Relaxed structures: Fm-3m Au(100) on Pnma PbCl2(100)

10 cells of Au(100) on 2 of PbCl2(100), with [021] along [010]; the film is strained by −1.5% and −1.6% in the plane and +2.4% along its normal. The learned potential PET-MAD placed the film on the substrate, for up to three pairs of terminations. DFT then relaxed up to 6 Å on each side of the interface, with the rest of the substrate held and the rest of the film rigid, and the same atoms of each slab alone.

The interface (Au60Cl40Pb20), relaxed in r2SCAN+rVV10:
120
Lattice="9.048 0 0 0 9.0545 0 0 0 44.8" pbc="T T F"
Cl 3.401 5.973 6.616
Cl 7.925 5.973 6.616
Cl 1.135 8.734 7.463
Cl 5.659 8.734 7.463
Pb 1.153 5.901 8.282
Pb 5.677 5.901 8.282
Pb 3.387 0.974 8.739
Pb 7.911 0.974 8.739
Cl 3.391 3.805 9.259
Cl 7.915 3.805 9.259
Cl 3.395 7.614 10.221
Cl 7.919 7.614 10.221
Cl 1.133 1.461 10.636
Cl 5.657 1.461 10.636
Cl 1.13 5.219 11.514
Cl 5.654 5.219 11.514
Pb 1.131 8.178 12.226
Pb 5.655 8.178 12.226
Pb 3.393 3.651 12.408
Pb 7.917 3.651 12.408
Cl 3.393 0.679 13.132
Cl 7.917 0.679 13.132
Cl 3.393 5.996 14.045
Cl 7.917 5.996 14.045
Cl 1.131 3.058 14.372
Cl 5.655 3.058 14.372
Cl 1.131 8.376 15.285
Cl 5.655 8.376 15.285
Pb 1.131 5.404 16.009
Pb 5.655 5.404 16.009
Pb 3.393 0.876 16.191
Pb 7.917 0.876 16.191
Cl 3.393 3.848 16.915
Cl 7.917 3.848 16.915
Cl 3.393 7.586 17.828
Cl 7.917 7.586 17.828
Cl 1.131 1.469 18.155
Cl 5.655 1.469 18.155
Cl 1.131 5.206 19.069
Cl 5.655 5.206 19.069
Pb 1.131 8.178 19.793
Pb 5.655 8.178 19.793
Pb 3.401 3.764 19.947
Pb 7.953 3.75 19.987
Cl 3.38 0.731 20.654
Cl 7.923 0.713 20.665
Cl 3.519 6.139 21.477
Cl 7.807 6.12 21.504
Cl 1.027 3.073 22.047
Cl 5.655 3.115 22.013
Cl 1.133 8.434 23.029
Cl 5.651 8.542 22.984
Pb 5.636 5.667 23.357
Pb 3.418 1.446 23.524
Pb 8.175 1.367 23.471
Cl 3.438 4.291 24.611
Cl 7.833 4.201 24.762
Pb 1.049 5.864 24.998
Cl 1.229 1.717 25.389
Cl 5.554 1.591 25.496
Au 6.937 6.399 27.536
Au 0.534 7.359 27.48
Au 5.12 3.066 27.625
Au 7.903 3.762 27.633
Au 1.541 4.714 27.622
Au 4.205 5.697 27.552
Au 3.21 8.271 27.602
Au 5.973 8.993 27.585
Au 8.648 0.956 27.654
Au 2.457 1.988 27.713
Au 6.895 1.943 29.649
Au 1.481 0.126 29.703
Au 4.224 1.048 29.661
Au 0.568 2.851 29.706
Au 3.308 3.775 29.715
Au 6.014 4.678 29.708
Au 8.725 5.576 29.726
Au 2.387 6.488 29.744
Au 5.103 7.39 29.713
Au 7.816 8.269 29.691
Au 6.001 0.154 31.812
Au 8.714 1.048 31.826
Au 2.39 1.95 31.821
Au 5.116 2.849 31.836
Au 7.819 3.754 31.832
Au 1.495 4.655 31.826
Au 4.209 5.572 31.817
Au 6.91 6.48 31.82
Au 0.568 7.391 31.813
Au 3.293 8.304 31.837
Au 1.484 0.14 33.943
Au 4.199 1.046 33.943
Au 6.913 1.951 33.943
Au 0.58 2.856 33.943
Au 3.294 3.762 33.943
Au 6.008 4.667 33.943
Au 8.723 5.573 33.943
Au 2.389 6.478 33.943
Au 5.104 7.384 33.943
Au 7.818 8.289 33.943
Au 6.005 0.134 36.062
Au 8.719 1.039 36.062
Au 2.386 1.944 36.062
Au 5.1 2.85 36.062
Au 7.814 3.755 36.062
Au 1.481 4.661 36.062
Au 4.195 5.566 36.062
Au 6.91 6.472 36.062
Au 0.576 7.377 36.062
Au 3.29 8.283 36.062
Au 1.482 0.135 38.165
Au 4.196 1.04 38.165
Au 6.91 1.946 38.165
Au 0.577 2.851 38.165
Au 3.291 3.757 38.165
Au 6.005 4.662 38.165
Au 8.72 5.568 38.165
Au 2.386 6.473 38.165
Au 5.101 7.378 38.165
Au 7.815 8.284 38.165

The strained slab of Fm-3m Au(100) alone (Au60), relaxed in r2SCAN+rVV10:
60
Lattice="9.048 0 0 0 9.0545 0 0 0 24" pbc="T T F"
Au 6.01 0.148 6.752
Au 8.723 1.053 6.751
Au 2.39 1.959 6.751
Au 5.105 2.865 6.752
Au 7.819 3.77 6.752
Au 1.486 4.675 6.752
Au 4.2 5.581 6.751
Au 6.914 6.487 6.752
Au 0.58 7.392 6.752
Au 3.295 8.297 6.752
Au 1.483 0.147 8.821
Au 4.198 1.053 8.821
Au 6.912 1.958 8.821
Au 0.579 2.864 8.82
Au 3.293 3.769 8.821
Au 6.008 4.675 8.822
Au 8.722 5.58 8.821
Au 2.388 6.486 8.821
Au 5.103 7.391 8.822
Au 7.817 8.297 8.822
Au 6.004 0.148 10.936
Au 8.719 1.052 10.936
Au 2.385 1.958 10.935
Au 5.099 2.864 10.936
Au 7.814 3.769 10.936
Au 1.48 4.674 10.936
Au 4.194 5.58 10.936
Au 6.909 6.485 10.936
Au 0.576 7.39 10.936
Au 3.29 8.297 10.936
Au 1.479 0.147 13.054
Au 4.194 1.052 13.054
Au 6.908 1.958 13.054
Au 0.574 2.863 13.054
Au 3.289 3.768 13.054
Au 6.003 4.674 13.054
Au 8.717 5.579 13.054
Au 2.384 6.485 13.054
Au 5.098 7.39 13.054
Au 7.813 8.296 13.054
Au 6 0.14 15.173
Au 8.714 1.046 15.173
Au 2.381 1.951 15.173
Au 5.095 2.856 15.173
Au 7.809 3.762 15.173
Au 1.476 4.667 15.173
Au 4.19 5.573 15.173
Au 6.905 6.478 15.173
Au 0.571 7.384 15.173
Au 3.285 8.289 15.173
Au 1.476 0.141 17.276
Au 4.191 1.047 17.276
Au 6.905 1.952 17.276
Au 0.572 2.858 17.276
Au 3.286 3.763 17.276
Au 6 4.669 17.276
Au 8.715 5.574 17.276
Au 2.381 6.48 17.276
Au 5.096 7.385 17.276
Au 7.81 8.29 17.276

The interface (Au60Cl40Pb20), relaxed in r2SCAN+rVV10:
120
Lattice="9.048 0 0 0 9.0545 0 0 0 48" pbc="T T F"
Cl 1.135 4.573 7.257
Cl 5.659 4.573 7.257
Pb 3.393 3.667 8.609
Pb 7.917 3.667 8.609
Cl 3.389 5.844 10.12
Cl 7.913 5.844 10.12
Cl 1.141 2.896 10.589
Cl 5.665 2.896 10.589
Cl 1.13 8.431 11.281
Cl 5.654 8.431 11.281
Pb 1.129 5.373 12.088
Pb 5.653 5.373 12.088
Pb 3.372 0.805 12.358
Pb 7.896 0.805 12.358
Cl 3.388 3.852 13.068
Cl 7.912 3.852 13.068
Cl 3.393 7.586 13.978
Cl 7.917 7.586 13.978
Cl 1.131 1.469 14.305
Cl 5.655 1.469 14.305
Cl 1.131 5.206 15.218
Cl 5.655 5.206 15.218
Pb 1.131 8.178 15.942
Pb 5.655 8.178 15.942
Pb 3.393 3.651 16.124
Pb 7.917 3.651 16.124
Cl 3.393 0.679 16.848
Cl 7.917 0.679 16.848
Cl 3.393 5.996 17.761
Cl 7.917 5.996 17.761
Cl 1.131 3.058 18.088
Cl 5.655 3.058 18.088
Cl 1.131 8.376 19.001
Cl 5.655 8.376 19.001
Pb 1.131 5.404 19.725
Pb 5.655 5.404 19.725
Pb 3.393 0.876 19.908
Pb 7.917 0.876 19.908
Cl 3.393 3.848 20.632
Cl 7.917 3.848 20.632
Cl 3.393 7.586 21.545
Cl 7.917 7.586 21.545
Cl 1.123 1.447 21.92
Cl 5.66 1.454 21.901
Cl 1.117 5.22 22.816
Cl 5.665 5.231 22.84
Pb 1.126 8.189 23.517
Pb 5.644 8.212 23.491
Pb 7.929 3.513 23.71
Pb 3.372 3.563 23.725
Cl 3.383 0.446 24.625
Cl 7.917 0.454 24.629
Cl 5.631 2.895 25.343
Cl 1.143 2.883 25.488
Cl 3.329 5.821 25.631
Cl 7.995 5.834 25.61
Pb 5.706 4.888 27.278
Pb 1.07 4.834 27.404
Cl 7.769 3.008 27.829
Cl 3.558 3.152 28.007
Au 8.751 6.438 30.101
Au 2.344 7.438 30.117
Au 5.085 8.169 30.147
Au 7.776 0.014 30.196
Au 1.379 1.001 30.23
Au 4.141 1.731 30.214
Au 6.857 2.767 30.233
Au 3.296 4.811 30.207
Au 6.061 5.58 30.15
Au 0.63 3.756 30.263
Au 5.089 3.72 32.224
Au 3.28 0.091 32.304
Au 5.988 1.009 32.267
Au 8.701 1.924 32.297
Au 2.398 2.825 32.275
Au 7.791 4.642 32.283
Au 1.47 5.558 32.3
Au 4.187 6.436 32.297
Au 6.9 7.341 32.303
Au 0.558 8.249 32.293
Au 7.791 0.118 34.404
Au 1.465 1.024 34.41
Au 4.185 1.927 34.418
Au 6.895 2.828 34.413
Au 0.566 3.732 34.414
Au 3.296 4.625 34.397
Au 5.995 5.538 34.411
Au 8.713 6.447 34.398
Au 2.371 7.361 34.403
Au 5.086 8.26 34.395
Au 3.279 0.112 36.525
Au 5.993 1.018 36.525
Au 8.707 1.923 36.525
Au 2.374 2.829 36.525
Au 5.088 3.734 36.525
Au 7.803 4.64 36.525
Au 1.469 5.545 36.525
Au 4.183 6.45 36.525
Au 6.898 7.356 36.525
Au 0.564 8.261 36.525
Au 7.799 0.106 38.644
Au 1.465 1.011 38.644
Au 4.18 1.917 38.644
Au 6.894 2.822 38.644
Au 0.561 3.728 38.644
Au 3.275 4.633 38.644
Au 5.989 5.538 38.644
Au 8.704 6.444 38.644
Au 2.37 7.349 38.644
Au 5.085 8.255 38.644
Au 3.276 0.107 40.747
Au 5.99 1.013 40.747
Au 8.704 1.918 40.747
Au 2.371 2.824 40.747
Au 5.085 3.729 40.747
Au 7.8 4.634 40.747
Au 1.466 5.54 40.747
Au 4.18 6.445 40.747
Au 6.895 7.351 40.747
Au 0.561 8.256 40.747
